Relaxed surfaces of NaTc3As2 (C2/m)

Miller indices refer to the conventional cell with roughly a = 12.3 Å, b = 4.1 Å, c = 9.4 Å, beta = 110.4°. A slab's termination, or an adsorbate's site, needn't be the most stable one. Unless it was free, the lattice is the bulk crystal's, which may come from another functional.

A (001) slab (4 As, 2 Na and 6 Tc atoms), relaxed in RPBE:
12
Lattice="4.0844 0 0 -2.0422 6.162 0 0 0 22.4929" pbc="T T F"
Na 0 4.671 7.676
As 0 0.363 8.751
As 2.042 2.819 8.751
Tc 2.042 0.675 10.348
Tc 0 2.509 10.348
Tc 2.042 4.672 10.535
Tc 0 4.673 11.958
Tc 0 0.674 12.144
Tc 2.042 2.508 12.144
As 2.042 0.364 13.742
As 0 2.82 13.742
Na 2.042 4.674 14.817

A (001) slab with H added as an adsorbate (8 As, 1 H, 4 Na and 12 Tc atoms), relaxed in RPBE with the first 12 atoms held:
25
Lattice="2.0422 6.162 0 -8.1688 0 0 0 0 22.4929" pbc="T T F"
Na -4.084 4.671 6.426
Na 0 4.671 6.426
As -4.084 0.363 7.501
As 0 0.363 7.501
As -6.127 2.819 7.501
As -2.042 2.819 7.501
Tc -6.127 0.675 9.098
Tc -2.042 0.675 9.098
Tc -4.084 2.509 9.098
Tc 0 2.509 9.098
Tc -6.127 4.672 9.285
Tc -2.042 4.672 9.285
Tc -4.085 4.674 10.71
Tc 0 4.709 10.724
Tc -4.083 0.662 10.891
Tc 0 0.662 10.908
Tc -6.101 2.515 10.885
Tc -2.067 2.515 10.89
As 0.003 2.785 12.336
As -6.108 0.362 12.49
As -2.061 0.38 12.508
As -4.088 2.82 12.512
Na -6.101 4.703 13.511
Na -2.069 4.685 13.531
H 0.004 2.653 13.91

A (001) slab with H added as an adsorbate (8 As, 1 H, 4 Na and 12 Tc atoms), relaxed in RPBE with the first 12 atoms held:
25
Lattice="2.0422 6.162 0 -8.1688 0 0 0 0 22.4929" pbc="T T F"
Na -4.084 4.671 6.426
Na 0 4.671 6.426
As -4.084 0.363 7.501
As 0 0.363 7.501
As -6.127 2.819 7.501
As -2.042 2.819 7.501
Tc -6.127 0.675 9.098
Tc -2.042 0.675 9.098
Tc -4.084 2.509 9.098
Tc 0 2.509 9.098
Tc -6.127 4.672 9.285
Tc -2.042 4.672 9.285
Tc -4.085 4.673 10.697
Tc -0.001 4.672 10.769
Tc -0.009 0.647 10.88
Tc -4.076 0.672 10.891
Tc -6.135 2.511 10.891
Tc -2.033 2.535 10.881
As -6.127 0.351 12.487
As -2.049 0.496 12.529
As 0.007 2.686 12.529
As -4.084 2.832 12.487
H -0.006 4.672 12.471
Na -6.087 4.678 13.567
Na -2.083 4.668 13.569

A (001) slab with N added as an adsorbate (8 As, 1 N, 4 Na and 12 Tc atoms), relaxed in RPBE with the first 12 atoms held:
25
Lattice="2.0422 6.162 0 -8.1688 0 0 0 0 22.4929" pbc="T T F"
Na -4.084 4.671 6.426
Na 0 4.671 6.426
As -4.084 0.363 7.501
As 0 0.363 7.501
As -6.127 2.819 7.501
As -2.042 2.819 7.501
Tc -6.127 0.675 9.098
Tc -2.042 0.675 9.098
Tc -4.084 2.509 9.098
Tc 0 2.509 9.098
Tc -6.127 4.672 9.285
Tc -2.042 4.672 9.285
Tc -4.084 4.678 10.7
Tc -0.002 4.702 10.697
Tc 0.004 0.646 10.906
Tc -4.087 0.672 10.902
Tc -6.109 2.507 10.888
Tc -2.06 2.514 10.88
As -6.118 0.324 12.498
As -2.051 0.415 12.475
As -4.089 2.866 12.501
As 0.008 2.865 12.469
Na -1.952 4.623 13.907
Na -6.222 4.665 13.926
N 0.013 3.276 14.155

A (001) slab with N added as an adsorbate (8 As, 1 N, 4 Na and 12 Tc atoms), relaxed in RPBE with the first 12 atoms held:
25
Lattice="2.0422 6.162 0 -8.1688 0 0 0 0 22.4929" pbc="T T F"
Na -4.084 4.671 6.426
Na 0 4.671 6.426
As -4.084 0.363 7.501
As 0 0.363 7.501
As -6.127 2.819 7.501
As -2.042 2.819 7.501
Tc -6.127 0.675 9.098
Tc -2.042 0.675 9.098
Tc -4.084 2.509 9.098
Tc 0 2.509 9.098
Tc -6.127 4.672 9.285
Tc -2.042 4.672 9.285
Tc -4.075 4.666 10.715
Tc 0.002 4.691 10.717
Tc -4.108 0.664 10.936
Tc 0.004 0.66 10.861
Tc -6.135 2.545 10.949
Tc -2.045 2.512 10.867
As -0.077 2.801 12.45
As -2.007 0.345 12.499
As -6.163 0.43 12.536
As -3.983 2.831 12.477
N -6.48 2.331 13.106
Na -6.076 4.65 13.626
Na -2.043 4.755 13.598

A (001) slab (8 As, 4 Na and 12 Tc atoms), relaxed in RPBE with the first 12 atoms held:
24
Lattice="2.0422 6.162 0 -8.1688 0 0 0 0 22.4929" pbc="T T F"
Na -4.084 4.671 6.426
Na 0 4.671 6.426
As -4.084 0.363 7.501
As 0 0.363 7.501
As -6.127 2.819 7.501
As -2.042 2.819 7.501
Tc -6.127 0.675 9.098
Tc -2.042 0.675 9.098
Tc -4.084 2.509 9.098
Tc 0 2.509 9.098
Tc -6.127 4.672 9.285
Tc -2.042 4.672 9.285
Tc -4.084 4.672 10.706
Tc 0 4.672 10.705
Tc -4.083 0.671 10.895
Tc 0.001 0.671 10.894
Tc -6.128 2.511 10.895
Tc -2.044 2.511 10.896
As -6.125 0.363 12.49
As -2.041 0.362 12.491
As -4.086 2.819 12.491
As -0.002 2.819 12.49
Na -6.127 4.672 13.562
Na -2.042 4.672 13.561

A (001) slab with O added as an adsorbate (8 As, 4 Na, 1 O and 12 Tc atoms), relaxed in RPBE with the first 12 atoms held:
25
Lattice="2.0422 6.162 0 -8.1688 0 0 0 0 22.4929" pbc="T T F"
Na -4.084 4.671 6.426
Na 0 4.671 6.426
As -4.084 0.363 7.501
As 0 0.363 7.501
As -6.127 2.819 7.501
As -2.042 2.819 7.501
Tc -6.127 0.675 9.098
Tc -2.042 0.675 9.098
Tc -4.084 2.509 9.098
Tc 0 2.509 9.098
Tc -6.127 4.672 9.285
Tc -2.042 4.672 9.285
Tc -4.087 4.676 10.709
Tc 0.003 4.704 10.691
Tc -4.086 0.666 10.9
Tc 0.004 0.661 10.925
Tc -6.103 2.512 10.891
Tc -2.066 2.512 10.892
As 0.003 2.842 12.368
As -6.109 0.314 12.512
As -2.058 0.371 12.492
As -4.089 2.855 12.511
Na -6.265 4.55 13.857
Na -1.913 4.527 13.854
O 0.001 3.178 14.091

A (001) slab with O added as an adsorbate (8 As, 4 Na, 1 O and 12 Tc atoms), relaxed in RPBE with the first 12 atoms held:
25
Lattice="2.0422 6.162 0 -8.1688 0 0 0 0 22.4929" pbc="T T F"
Na -4.084 4.671 6.426
Na 0 4.671 6.426
As -4.084 0.363 7.501
As 0 0.363 7.501
As -6.127 2.819 7.501
As -2.042 2.819 7.501
Tc -6.127 0.675 9.098
Tc -2.042 0.675 9.098
Tc -4.084 2.509 9.098
Tc 0 2.509 9.098
Tc -6.127 4.672 9.285
Tc -2.042 4.672 9.285
Tc -4.074 4.674 10.694
Tc 0.042 4.676 10.76
Tc 0.009 0.636 10.894
Tc -4.089 0.68 10.897
Tc -6.137 2.502 10.878
Tc -2.047 2.484 10.913
O 0.958 5.696 12.387
As -6.106 0.337 12.502
As 0.017 2.726 12.486
As -4.15 2.894 12.481
As -2.446 0.815 12.848
Na -2.037 4.591 13.538
Na -6.055 4.514 13.854

A (001) slab (8 As, 4 Na and 12 Tc atoms), relaxed in r2SCAN:
24
Lattice="4.0338 0 0 -2.0169 6.1171 0 0 0 31.2003" pbc="T T F"
Na 0 4.744 7.671
As 0 0.446 8.735
As 2.017 2.923 8.737
Tc 2.017 0.783 10.311
Tc 0 2.582 10.308
Tc 2.017 4.743 10.5
Tc 0 4.745 11.912
Tc 0 0.77 12.103
Tc 2.017 2.594 12.084
As 0 2.934 13.625
As 2.017 0.437 13.657
Na 2.017 4.62 14.978
Na 0 1.497 16.222
As 0 5.68 17.543
As 2.017 3.183 17.575
Tc 0 3.523 19.116
Tc 2.017 5.347 19.097
Tc 2.017 1.372 19.288
Tc 0 1.374 20.7
Tc 2.017 3.536 20.893
Tc 0 5.335 20.889
As 0 3.195 22.463
As 2.017 5.671 22.465
Na 2.017 1.373 23.529

A (001) slab with Na2 beyond the crystal's formula (16 As, 10 Na and 24 Tc atoms), relaxed in r2SCAN:
50
Lattice="4.0338 0 0 0 12.2343 0 0 0 33.6999" pbc="T T F"
Na 0 10.883 7.885
Na 2.017 7.366 8.937
Na 0 1.627 9.022
As 2.017 11.829 9.927
As 2.017 3.291 10.012
As 0 5.662 10.03
As 0 9.186 10.018
Tc 2.017 9.639 11.524
Tc 0 11.447 11.484
Tc 0 3.544 11.599
Tc 2.017 5.349 11.615
Tc 2.017 1.393 11.704
Tc 0 7.47 11.793
Tc 0 1.364 13.129
Tc 2.017 7.51 13.215
Tc 0 9.654 13.31
Tc 2.017 11.464 13.268
Tc 2.017 3.49 13.367
Tc 0 5.347 13.385
As 0 11.8 14.843
As 0 3.148 14.901
As 2.017 5.68 14.905
As 2.017 9.352 14.91
Na 2.017 1.248 16.204
Na 0 7.384 16.238
Na 2.017 4.275 17.495
Na 0 10.373 17.462
As 0 2.375 18.799
As 2.017 8.406 18.789
As 2.017 12.077 18.795
As 0 5.958 18.857
Tc 0 0.176 20.315
Tc 2.017 2.033 20.333
Tc 2.017 6.293 20.432
Tc 0 8.103 20.39
Tc 2.017 10.247 20.485
Tc 0 4.159 20.571
Tc 0 10.288 21.907
Tc 2.017 4.13 21.996
Tc 2.017 0.174 22.085
Tc 0 1.979 22.101
Tc 0 6.31 22.216
Tc 2.017 8.118 22.175
As 2.017 2.232 23.688
As 0 8.571 23.682
As 0 12.095 23.67
As 2.017 5.928 23.773
Na 0 3.896 24.678
Na 2.017 10.392 24.763
Na 0 6.874 25.815

A (001) slab with As4Tc6 beyond the crystal's formula (16 As, 6 Na and 24 Tc atoms), relaxed in r2SCAN:
46
Lattice="6.441 0 0 2.5262 7.6618 0 0 0 31.2003" pbc="T T F"
Na 5.764 2.351 7.576
As 3.406 0.976 8.743
As 1.678 3.728 8.739
As 4.697 4.857 8.747
As 2.914 7.509 8.743
Tc 1.366 1.68 10.287
Tc 3.715 3.026 10.284
Tc 2.623 5.509 10.291
Tc 4.984 6.858 10.288
Tc 5.128 0.431 10.482
Tc 6.398 4.273 10.482
Tc 5.766 2.351 11.888
Tc 7.029 6.182 11.906
Tc 3.079 1.114 12.069
Tc 2.003 3.592 12.086
Tc 4.344 4.944 12.07
Tc 3.264 7.424 12.088
As 1.041 1.787 13.644
As 4.048 2.918 13.613
As 5.302 6.752 13.621
As 2.313 5.613 13.653
Na 5.015 0.475 14.972
Na 6.276 4.309 14.979
Na 2.691 3.353 16.221
Na 3.952 7.187 16.228
As 6.655 2.049 17.548
As 3.666 0.91 17.58
As 4.919 4.744 17.587
As 7.926 5.875 17.556
Tc 5.704 0.238 19.113
Tc 4.623 2.718 19.13
Tc 6.964 4.07 19.114
Tc 5.888 6.548 19.131
Tc 1.938 1.48 19.294
Tc 3.201 5.311 19.312
Tc 2.569 3.389 20.718
Tc 3.839 7.231 20.718
Tc 3.983 0.804 20.912
Tc 6.344 2.152 20.909
Tc 5.252 4.636 20.917
Tc 7.602 5.982 20.913
As 6.053 0.153 22.458
As 4.271 2.805 22.453
As 7.289 3.933 22.461
As 5.561 6.685 22.457
Na 3.203 5.31 23.624

A (001) slab with Na2 beyond the crystal's formula (4 As, 4 Na and 6 Tc atoms), relaxed in r2SCAN:
14
Lattice="4.0338 0 0 -2.0169 6.1171 0 0 0 24.8848" pbc="T T F"
Na 2.017 4.767 7.8
Na 0 1.518 9.039
As 2.017 3.183 10.042
As 0 5.694 9.969
Tc 2.017 5.363 11.545
Tc 0 3.526 11.572
Tc 2.017 1.375 11.728
Tc 0 1.386 13.157
Tc 2.017 3.515 13.34
Tc 0 5.353 13.313
As 2.017 5.696 14.843
As 0 3.185 14.916
Na 2.017 1.243 15.846
Na 2.017 4.112 17.085
